Relaxed crystal structures

Sr3Cu2Ge3 (Pnma), relaxed in r2SCAN:
{"group": "Pnma", "cell": {"a": 8.088, "b": 15.852, "c": 6.11}, "sites": [["Sr", "4c", 0.0233, 0.25, 0.0822], ["Sr", "8d", 0.1774, 0.096, 0.6292], ["Cu", "8d", 0.8218, 0.1178, 0.3736], ["Ge", "4c", 0.8906, 0.25, 0.5766], ["Ge", "8d", 0.0381, 0.0537, 0.1388]]}

Y2NiGe (Amm2), relaxed in r2SCAN:
{"group": "Amm2", "cell": {"a": 4.105, "b": 3.94, "c": 10.721}, "sites": [["Y", "2a", 0, 0, 0.139], ["Y", "2b", 0.5, 0, 0.8614], ["Ni", "2a", 0, 0, 0.4269], ["Ge", "2b", 0.5, 0, 0.5713]]}
